Relaxed point defects in PbZn6In8Se20 (I-4)

Each is one defect in a periodic cell, named by the atoms that it adds and removes. Nearby atoms may have rearranged, and its site needn't be the most stable one. Unless it was free, the lattice is the bulk crystal's, which may come from another functional.

One interstitial Ag atom (AgIn16Pb2Se40Zn12, net moment 0.9 μB), relaxed in r2SCAN+rVV10 with the lattice free:
71
Lattice="0.0105 0.0005 11.5296 0.002 12.8153 0.0006 -12.8288 12.8128 -11.5408" pbc="T T T"
Se -12.339 17.459 -10.062
In -11.416 15.475 -8.678
Se -8.465 12.074 -7.363
Se -11.067 19.731 -7.266
Se -12.049 23.819 -7.278
Se -9.423 16.234 -7.204
Zn -7.729 10.338 -5.842
In -8.976 14.065 -5.812
Pb -6.449 19.246 -5.764
Zn -10.356 17.95 -5.713
In -11.576 21.768 -5.715
Zn -12.78 25.545 -5.698
Se -9.432 9.445 -4.318
Se -5.947 11.023 -4.269
Se -6.952 14.618 -4.251
Se -11.003 13.574 -4.237
Se -8.549 18.763 -4.174
Se -12.08 17.291 -4.147
In -10.187 11.491 -2.911
Zn -12.818 19.28 -2.898
In -5.19 8.996 -2.844
In -7.741 16.636 -2.838
Se -2.006 5.751 -1.661
Se -12.293 23.445 -1.658
Se -10.819 19.947 -1.633
Se -7.251 8.207 -1.491
Se -3.11 9.793 -1.53
Se -8.186 12.323 -1.477
Se -4.662 13.33 -1.507
Se -9.783 15.839 -1.462
Se -5.66 17.448 -1.517
Zn -1.223 3.999 -0.185
In -2.555 7.695 -0.079
Pb -12.727 12.853 -0.077
In -10.283 17.989 -0.07
Zn -11.518 21.702 -0.097
In -7.709 10.272 0.049
Zn -4.047 11.468 0
In -5.229 15.368 -0.005
Zn -6.434 19.237 0
Zn -8.891 14.128 0.08
Se -3.083 3.289 1.314
Se -2.118 12.065 1.436
Se -4.634 7.268 1.464
Se -0.498 8.131 1.459
Se -8.228 18.434 1.49
Se -9.826 22.57 1.476
Se -5.737 10.819 1.609
Se -7.132 14.838 1.618
Se -10.602 13.324 1.664
Zn -6.539 12.788 2.808
In -9.043 20.502 2.827
In -3.831 5.248 2.865
In -1.267 10.113 2.943
Ag -2.578 14.133 2.953
Se -6.918 8.52 4.157
Se -5.925 17.147 4.161
Se -1.772 5.937 4.272
Se -3.375 9.426 4.295
Se -4.682 13.494 4.309
Se -0.541 1.885 4.436
Zn -2.487 7.724 5.836
In -3.865 11.515 5.768
Zn -5.171 15.386 5.759
In -1.253 3.961 5.885
Se -3.403 16.197 7.23
Se -4.321 6.898 7.336
Se -1.818 12.048 7.279
Se -0.742 8.425 7.358
In -2.622 14.137 8.614
Se -0.515 2.215 9.828
